Relaxed structures from a DFT study of a free-standing 0.44 nm diameter [2-1-10] nanowire of Os (P63/mmc); 3 atoms per repeat

They can include metastable forms, forms that only their symmetry keeps from distorting, and reference structures, such as a clean host or a free molecule. Many lattices were held, and may come from another functional.

A wire (3 Os atoms), relaxed in PBEsol:
3
Lattice="2.7405 0 0 0 14 0 0 -7 12.1244" pbc="T F F"
Os 1.37 3.284 4.785
Os 0 2.578 6.72
Os 1.37 4.638 6.681

A wire (3 Os atoms, spin-polarized), relaxed in r2SCAN:
3
Lattice="2.7405 0 0 0 14 0 0 -7 12.1244" pbc="T F F"
Os 1.37 3.261 4.766
Os 0 2.591 6.712
Os 1.37 4.648 6.709
